Relaxed structures: Pm-3m Ca3BiN(110) on F-43m InP(110)

3 cells of Ca3BiN(110) on 4 of InP(110), with [1-11] along [1-10]; the film is strained by −1.5% and −1.5% in the plane and +0.7% along its normal. The learned potential PET-MAD placed the film on the substrate, for up to three pairs of terminations. DFT then relaxed up to 6 Å on each side of the interface, with the rest of the substrate held and the rest of the film rigid, and the same atoms of each slab alone.

The strained slab of Pm-3m Ca3BiN(110) alone (21 Bi, 63 Ca and 21 N atoms), relaxed in r2SCAN+rVV10:
105
Lattice="8.3241 0 0 0 11.772 0 0 0 38.4" pbc="T T F"
Ca 8.166 3.802 7.463
Ca 5.391 7.726 7.463
Ca 2.616 11.649 7.463
Ca 7.868 0.649 8.77
Bi 2.388 2.659 8.836
N 6.75 2.8 8.818
Ca 5.092 4.572 8.769
Bi 7.938 6.583 8.836
N 3.975 6.724 8.818
Ca 2.319 8.496 8.77
Bi 5.162 10.507 8.836
N 1.2 10.648 8.818
Ca 5.153 1.671 10.39
Ca 2.379 5.595 10.391
Ca 7.928 9.52 10.389
Ca 7.934 3.639 10.66
Ca 5.161 7.562 10.66
Ca 2.386 11.487 10.66
N 3.841 0.743 12.265
Bi 7.962 0.716 12.257
Ca 2.459 2.709 12.27
Bi 5.188 4.639 12.257
N 1.066 4.667 12.265
Ca 8.009 6.634 12.27
Bi 2.413 8.563 12.257
N 6.616 8.591 12.265
Ca 5.234 10.557 12.27
Ca 5.226 1.722 13.991
Ca 8.001 3.684 13.991
Ca 2.451 5.646 13.991
Ca 5.226 7.608 13.991
Ca 8.001 9.57 13.991
Ca 2.451 11.532 13.991
Ca 8.001 0.741 15.727
Bi 2.451 2.703 15.727
N 6.613 2.703 15.727
Ca 5.226 4.665 15.727
N 3.839 6.627 15.727
Bi 8.001 6.627 15.727
Ca 2.451 8.589 15.727
N 1.064 10.551 15.727
Bi 5.226 10.551 15.727
Ca 5.226 1.722 17.464
Ca 8.001 3.684 17.464
Ca 2.451 5.646 17.464
Ca 5.226 7.608 17.464
Ca 8.001 9.57 17.464
Ca 2.451 11.532 17.464
N 3.839 0.741 19.2
Bi 8.001 0.741 19.2
Ca 2.451 2.703 19.2
N 1.064 4.665 19.2
Bi 5.226 4.665 19.2
Ca 8.001 6.627 19.2
Bi 2.451 8.589 19.2
N 6.613 8.589 19.2
Ca 5.226 10.551 19.2
Ca 5.226 1.722 20.937
Ca 8.001 3.684 20.937
Ca 2.451 5.646 20.937
Ca 5.226 7.608 20.937
Ca 8.001 9.57 20.937
Ca 2.451 11.532 20.937
Ca 8.001 0.741 22.674
Bi 2.451 2.703 22.674
N 6.613 2.703 22.674
Ca 5.226 4.665 22.674
N 3.839 6.627 22.674
Bi 8.001 6.627 22.674
Ca 2.451 8.589 22.674
N 1.064 10.551 22.674
Bi 5.226 10.551 22.674
Ca 5.226 1.722 24.41
Ca 8.001 3.684 24.41
Ca 2.451 5.646 24.41
Ca 5.226 7.608 24.41
Ca 8.001 9.57 24.41
Ca 2.451 11.532 24.41
N 3.844 0.743 26.109
Bi 7.962 0.716 26.114
Ca 2.465 2.71 26.128
Bi 5.188 4.64 26.114
N 1.07 4.667 26.109
Ca 8.014 6.634 26.128
Bi 2.413 8.564 26.114
N 6.619 8.591 26.109
Ca 5.239 10.558 26.128
Ca 7.938 3.639 27.734
Ca 5.163 7.563 27.734
Ca 2.388 11.487 27.734
Ca 5.159 1.672 28.007
Ca 2.384 5.596 28.007
Ca 7.933 9.52 28.007
Ca 7.859 0.638 29.634
Bi 2.389 2.658 29.553
N 6.738 2.792 29.577
Ca 5.084 4.562 29.634
Bi 7.939 6.582 29.553
N 3.963 6.716 29.577
Ca 2.309 8.486 29.634
Bi 5.164 10.507 29.553
N 1.189 10.64 29.577
Ca 8.148 3.788 30.939
Ca 5.373 7.712 30.939
Ca 2.598 11.636 30.939
